Relaxed structures: P63/m Ca5P3O12F(10-11) on P4mm PbTiO3(100)

1 cell of Ca5P3O12F(10-11) on 6 of PbTiO3(100), with [1-210] along [012]; the film is strained by +1.1% and −3.2% in the plane and +1.0% along its normal. The learned potential PET-MAD placed the film on the substrate, for up to three pairs of terminations. DFT then relaxed up to 6 Å on each side of the interface, with the rest of the substrate held and the rest of the film rigid, and the same atoms of each slab alone.

The strained slab of P63/m Ca5P3O12F(10-11) alone (40 Ca, 8 F, 96 O and 24 P atoms), relaxed in r2SCAN+rVV10:
168
Lattice="3.8953 8.2659 0 -7.7907 8.2659 0 0 0 35.84" pbc="T T F"
O 0.746 7.497 6.922
Ca 0.064 9.537 7.629
O -0.841 5.701 7.866
F -2.158 10.21 8.035
P 0.161 6.779 8.143
O -3.763 7.556 8.113
O -2.268 14.784 8.053
Ca 3.429 7.293 8.318
O 2.121 9.192 8.736
Ca -2.259 12.348 8.736
O -0.556 3.179 8.819
P -4.861 6.822 8.836
O 1.371 6.257 9.002
O -0.48 7.904 9.051
O -7.11 9.274 9.058
O 0.027 11.084 9.213
Ca -2.217 4.682 9.299
O -4.4 5.382 9.258
P -0.617 1.762 9.357
Ca -2.602 8.569 9.857
O -4.09 13.169 9.851
Ca 1.274 4.181 10.025
O -5.076 7.522 10.207
P -0.404 11.014 10.694
O -4.235 15.54 10.663
Ca 1.307 8.04 10.825
O -1.868 11.501 10.815
O -0.833 1.773 10.895
O -2.347 6.506 10.92
P -4.195 14.072 11.11
O -0.629 4.734 11.194
F -5.436 10.856 11.228
Ca -6.494 8.851 11.349
O -0.325 9.604 11.267
O -3.361 3.712 11.426
Ca -4.508 5.702 11.727
O 2.257 5.469 11.786
P -1.298 5.94 11.896
O -3.023 13.839 12.076
O -3.149 9.125 12.156
O -0.223 6.965 12.275
Ca -3.602 11.434 12.575
Ca -1.588 3.035 12.74
O -2.007 5.41 13.142
O -4.895 7.525 13.061
O 1.7 8.835 13.132
P -3.877 8.616 13.416
O -7.475 8.896 13.467
Ca -0.667 8.91 13.518
F 0.263 3.577 13.935
Ca 1.226 5.609 13.882
O -0.961 13.2 14.018
P 2.851 8.598 14.12
O -4.625 9.784 14.064
O -1.871 10.852 14.109
O 0.603 11.264 14.316
O -2.81 8.109 14.413
O -4.452 12.662 14.366
Ca -2.656 14.74 14.386
O 2.855 7.136 14.598
P -0.792 11.814 14.645
O -0.311 6.771 15.177
Ca -2.705 5.946 15.257
Ca -6.561 10.308 15.283
O 2.73 9.493 15.361
O -0.438 9.125 15.947
P -4.579 12.711 15.895
O -6.46 8.148 16.125
O 1.817 4.997 16.223
Ca -2.72 9.784 16.152
O -0.914 11.865 16.174
P -0.433 7.662 16.42
O -3.501 13.672 16.434
O -4.641 6.475 16.479
O -4.412 11.325 16.522
F -1.735 4.42 16.608
Ca 1.191 10.654 16.656
Ca 3.087 7.349 17.023
O -1.793 7.362 17.072
P -5.393 7.644 17.123
O 0.717 7.423 17.408
O 0.57 2.608 17.457
O -4.402 8.747 17.508
Ca 0.121 4.933 17.854
Ca -1.781 13.061 17.966
O 2.731 9.248 18.311
O -6.134 7.119 18.362
O -2.384 10.568 18.412
P -0.17 2.083 18.696
O 0.127 10.629 18.747
Ca -4.752 10.643 18.798
F -3.821 5.31 19.215
Ca -2.858 7.342 19.162
O -0.919 3.252 19.344
O 2.745 6.668 19.298
O 1.836 4.32 19.388
P -1.233 10.331 19.4
O -0.746 6.13 19.646
O -3.481 12.997 19.596
Ca 1.051 8.207 19.666
O -6.894 9.842 19.692
O -1.229 8.869 19.878
P -4.876 13.548 19.924
Ca -6.789 7.679 20.537
O -4.395 8.504 20.456
Ca -2.854 3.776 20.563
O -1.354 11.226 20.64
P -0.872 6.179 21.175
O -4.522 10.858 21.227
Ca 0.987 3.251 21.431
O 1.142 9.881 21.405
O -2.267 6.73 21.503
O -4.998 13.599 21.454
O 0.206 7.14 21.714
P -4.517 9.395 21.7
O -0.705 4.792 21.802
O 2.961 8.209 21.759
Ca -2.893 12.388 21.936
F -1.924 14.419 21.888
Ca -0.997 9.082 22.302
O -5.877 9.095 22.352
P 2.209 9.377 22.402
O -3.514 4.341 22.736
O -3.367 9.156 22.687
O -0.695 2.215 22.788
Ca -3.968 6.695 23.101
Ca 1.925 6.56 23.26
O -1.431 11.043 23.525
O 1.347 4.168 23.735
O 1.471 8.867 23.654
P -0.365 12.059 23.953
O -3.929 12.463 24.046
Ca -1.089 4.043 24.069
O -2.173 6.062 24.381
Ca -6.875 9.114 24.488
O -1.35 8.444 24.615
F -4.014 15.366 24.575
P -5.286 12.182 24.713
O -1.048 13.247 24.654
O -4.729 7.965 24.905
O 0.675 11.476 24.928
O 0.222 6.579 25.013
Ca -3.004 10.001 24.986
P -1.256 7.012 25.146
O -5.29 10.72 25.182
O -0.558 2.083 25.683
Ca -2.936 13.809 25.826
O -5.38 13.116 25.947
Ca 0.907 9.432 25.959
O -1.072 4.367 26.422
P -4.91 7.946 26.447
Ca -3.315 4.935 26.631
O -1.68 6.884 26.632
O -6.231 8.653 26.778
O -1.195 10.164 26.814
O -3.111 11.747 26.85
P -0.739 2.932 26.966
O -4.919 6.526 26.979
Ca 0.615 5.678 27.058
O -3.771 8.809 27.059
Ca -5.13 10.662 27.523
O -1.949 2.403 27.701
P -1.901 11.245 27.724
O 0.56 3.191 27.777
F 0.507 7.813 27.813
O -0.948 12.357 28.039
Ca -1.729 8.482 28.162
O -2.501 10.485 28.919

The interface (40 Ca, 8 F, 186 O, 24 P, 30 Pb and 30 Ti atoms), relaxed in r2SCAN+rVV10:
318
Lattice="3.8953 8.2659 0 -7.7907 8.2659 0 0 0 56" pbc="T T F"
O 0.003 2.51 7.4
O -3.892 6.643 7.4
O 0.003 6.643 7.4
O -3.892 10.776 7.4
O 0.003 10.776 7.4
O -3.892 14.909 7.4
O -1.947 4.601 7.511
O 1.948 4.601 7.511
O -5.842 8.734 7.511
O -1.947 8.734 7.511
O 1.948 8.734 7.511
O -1.947 12.867 7.511
Ti -1.95 2.236 7.589
Ti -5.845 6.369 7.589
Ti -1.95 6.369 7.589
Ti 1.946 6.369 7.589
Ti -5.845 10.502 7.589
Ti -1.95 10.502 7.589
Pb 0 0.076 9.254
Pb -3.896 4.209 9.254
Pb 0 4.209 9.254
Pb -3.896 8.342 9.254
Pb 0 8.342 9.254
Pb -3.896 12.475 9.254
O -1.948 2.512 9.399
O -5.843 6.645 9.399
O -1.948 6.645 9.399
O 1.948 6.645 9.399
O -5.843 10.778 9.399
O -1.948 10.778 9.399
Ti -1.954 2.227 11.384
O 0.001 2.549 11.362
O -1.949 4.594 11.364
O 1.946 4.594 11.364
Ti -5.849 6.36 11.384
Ti -1.954 6.36 11.384
Ti 1.941 6.36 11.384
O -3.894 6.682 11.362
O 0.001 6.682 11.362
O -5.844 8.727 11.364
O -1.949 8.727 11.364
O 1.946 8.727 11.364
Ti -5.849 10.492 11.384
Ti -1.954 10.493 11.384
O -3.894 10.815 11.362
O 0.001 10.815 11.362
O -1.949 12.86 11.364
O -3.894 14.948 11.362
Pb 0 0.016 13.298
O -1.948 2.542 13.298
Pb -3.895 4.149 13.298
Pb 0 4.149 13.298
O -5.843 6.676 13.298
O -1.948 6.676 13.298
O 1.948 6.676 13.298
Pb -3.895 8.282 13.298
Pb 0 8.282 13.298
O -5.843 10.808 13.298
O -1.948 10.808 13.298
Pb -3.895 12.415 13.298
Ti -1.948 2.231 15.245
O 0 2.542 15.245
O -1.948 4.576 15.245
O 1.948 4.576 15.245
Ti -5.843 6.364 15.245
Ti -1.948 6.364 15.245
Ti 1.948 6.364 15.245
O -3.895 6.676 15.245
O 0 6.676 15.245
O -5.843 8.709 15.245
O -1.948 8.709 15.245
O 1.948 8.709 15.245
Ti -5.843 10.496 15.245
Ti -1.948 10.496 15.245
O -3.895 10.808 15.245
O 0 10.808 15.245
O -1.948 12.842 15.245
O -3.895 14.941 15.245
Pb 0 0.016 17.193
O -1.948 2.542 17.193
Pb -3.895 4.149 17.193
Pb 0 4.149 17.193
O -5.843 6.676 17.193
O -1.948 6.676 17.193
O 1.948 6.676 17.193
Pb -3.895 8.282 17.193
Pb 0 8.282 17.193
O -5.843 10.808 17.193
O -1.948 10.808 17.193
Pb -3.895 12.415 17.193
Ti -1.948 2.231 19.141
O 0 2.542 19.141
O -1.948 4.576 19.141
O 1.948 4.576 19.141
Ti -5.843 6.364 19.141
Ti -1.948 6.364 19.141
Ti 1.948 6.364 19.141
O -3.895 6.676 19.141
O 0 6.676 19.141
O -5.843 8.709 19.141
O -1.948 8.709 19.141
O 1.948 8.709 19.141
Ti -5.843 10.496 19.141
Ti -1.948 10.496 19.141
O -3.895 10.808 19.141
O 0 10.808 19.141
O -1.948 12.842 19.141
O -3.895 14.941 19.141
Pb -3.898 4.148 21.04
Pb -0.029 4.122 21.047
Pb -3.894 16.526 21.038
O -1.944 2.555 21.09
O -5.842 6.688 21.061
O -1.935 6.688 21.063
O 1.947 6.7 21.077
Pb -3.913 8.237 21.061
Pb -0.021 8.251 21.068
O -5.839 10.802 21.081
O -1.951 10.815 21.085
Pb -3.891 12.39 21.06
O -1.985 4.561 23.03
Ti 1.923 6.316 23.037
O -3.884 6.704 22.998
O -0.015 6.675 23.03
Ti -1.966 10.441 23.043
O -3.907 10.847 23.046
O -3.889 14.908 23.033
Ti -1.959 2.324 23.131
O 0.018 2.613 23.057
O 1.916 4.534 23.075
Ti -1.982 6.346 23.071
Ti -5.853 6.409 23.125
O -5.864 8.665 23.057
O -1.947 8.677 23.052
O 2.053 8.777 23.139
Ti -5.849 10.446 23.051
O -0.002 10.834 23.082
O -1.851 12.85 23.065
Pb 3.646 8.211 24.784
Pb -0.308 12.436 24.761
Pb 0.192 4.096 24.87
O 1.917 6.68 24.862
O -5.839 10.8 24.941
O -1.993 10.848 24.902
O -1.864 2.682 24.987
O -5.683 6.566 24.966
O -1.984 6.659 24.953
Pb -0.097 8.034 25.031
Pb -3.937 12.117 25.027
Pb -3.877 8.123 25.058
O 2.286 8.722 26.89
Ca -2.271 2.643 27.177
O 0.362 7.132 27.464
O -4.972 7.954 27.699
O -2.496 8.684 27.712
P 1.349 8.156 27.982
Ca -7.088 8.674 28.096
F -2.027 11.738 28.199
O 0.52 4.556 28.427
Ca -5.136 5.455 28.393
P -3.669 8.154 28.511
O 0.614 9.377 28.59
O -0.617 2.307 28.715
O -3.076 4.081 28.735
O -5.933 10.68 28.683
Ca -1.124 6.118 28.862
O -3.339 6.716 29.016
P 0.607 3.187 29.096
O 2.315 7.607 29.053
Ca -1.529 9.999 29.5
O -2.964 14.7 29.527
O -3.825 8.981 29.807
Ca 2.403 5.479 29.854
P -3.217 4.108 30.28
O -7.006 8.742 30.449
O -1.186 7.883 30.514
O 0.649 3.356 30.633
Ca 2.398 9.4 30.599
O -0.68 13.018 30.617
O -2.088 4.998 30.834
P -3.051 15.521 30.838
O 0.501 6.113 30.916
O 0.753 10.981 30.906
F -4.197 12.232 30.959
Ca -5.254 10.233 31.06
Ca -3.332 7.004 31.412
O -4.365 15.124 31.528
P -0.201 7.323 31.553
O -5.756 7.008 31.772
O -2.002 10.509 31.845
O 0.857 8.34 31.999
Ca -2.419 12.835 32.264
Ca -0.448 4.438 32.392
O -3.748 8.903 32.721
O -1.058 1.954 32.814
O -1.004 6.807 32.755
P -2.74 10.001 33.098
O -6.338 10.281 33.149
Ca 0.47 10.296 33.2
F 1.4 4.963 33.617
Ca 2.363 6.994 33.564
O -3.72 6.32 33.7
O -3.488 11.17 33.746
P 0.093 1.717 33.802
O -0.734 12.238 33.791
O -2.156 4.383 33.998
O -3.315 14.048 34.048
Ca -5.414 7.86 34.068
O -1.673 9.494 34.094
O 0.096 0.256 34.28
P -3.55 4.934 34.326
Ca -1.568 7.332 34.939
O 0.827 8.156 34.858
O -0.028 2.613 35.042
Ca -5.424 11.694 34.965
O 0.7 10.51 35.629
P -3.442 14.097 35.577
O -5.323 9.533 35.807
Ca -1.583 11.169 35.833
O -3.672 4.985 35.856
O 2.954 6.383 35.905
O -6.259 6.792 36.116
P 0.704 9.047 36.102
O -3.503 7.861 36.161
O -3.274 12.71 36.204
Ca -1.567 3.774 36.338
F -0.598 5.805 36.29
Ca -7.462 8.734 36.704
O -0.656 8.748 36.754
P -4.256 9.029 36.805
O 1.708 3.993 37.139
O 1.854 8.808 37.09
O -3.265 10.133 37.19
Ca 1.258 6.319 37.536
Ca -4.539 6.18 37.648
O -0.027 2.368 37.993
O -4.997 8.505 38.044
O -1.246 11.953 38.094
P 0.967 3.469 38.378
O -2.631 3.748 38.428
Ca -3.614 12.029 38.48
Ca -1.721 8.727 38.843
F -2.684 6.696 38.897
O 0.218 4.637 39.026
O -3.908 16.319 38.98
P -0.096 11.716 39.081
O -4.818 13.971 39.07
O 0.391 7.515 39.327
Ca 2.188 9.593 39.348
O -2.344 14.383 39.278
O -5.757 11.227 39.374
O -0.092 10.255 39.56
P -3.739 14.933 39.606
O -3.257 9.89 40.138
Ca -1.717 5.161 40.244
Ca -5.652 9.065 40.218
O -0.217 12.612 40.322
P 0.265 7.564 40.857
O -3.384 12.243 40.908
O -1.616 3 41.087
Ca 2.124 4.637 41.113
O -3.861 14.984 41.135
O -1.13 8.116 41.185
O 0.203 1.328 41.441
O 1.343 8.525 41.396
P -3.38 10.781 41.382
O 0.432 6.178 41.484
F -4.682 7.538 41.57
Ca -1.756 13.773 41.618
O -4.74 10.481 42.034
Ca 0.14 10.467 41.984
P -0.549 2.496 42.084
O -2.377 5.727 42.418
O -2.23 10.542 42.369
O 0.442 3.6 42.469
Ca -2.831 8.081 42.783
Ca 3.062 7.946 42.941
O -0.294 12.429 43.206
O -1.287 1.987 43.336
O 2.484 5.554 43.417
P -3.124 5.178 43.634
O -2.791 13.848 43.728
Ca 0.048 5.429 43.751
O -1.035 7.447 44.062
Ca -5.737 10.499 44.169
O -3.806 6.367 44.336
F -6.772 8.486 44.256
O -0.213 9.829 44.297
P -4.149 13.567 44.395
O -2.083 4.596 44.61
O -3.591 9.351 44.586
O 1.359 7.964 44.695
Ca -1.866 11.386 44.668
P -0.119 8.398 44.828
O -4.152 12.105 44.864
O 0.579 3.468 45.365
Ca -5.694 6.928 45.508
Ca -1.851 2.552 45.641
O -4.243 14.501 45.629
O 0.065 5.752 46.104
P -3.773 9.331 46.129
Ca -2.178 6.32 46.313
O -0.542 8.27 46.314
O -5.093 10.039 46.46
O -0.058 11.55 46.495
O -1.974 13.132 46.532
P 0.398 4.318 46.648
Ca 1.752 7.064 46.74
O -3.782 7.912 46.661
O -2.634 10.194 46.741
Ca -3.992 12.047 47.205
O -0.812 3.788 47.383
P -0.764 12.631 47.406
O 1.697 4.576 47.459
F 1.644 9.198 47.495
O -3.706 5.476 47.721
Ca -0.592 9.868 47.844
O -1.364 11.871 48.601
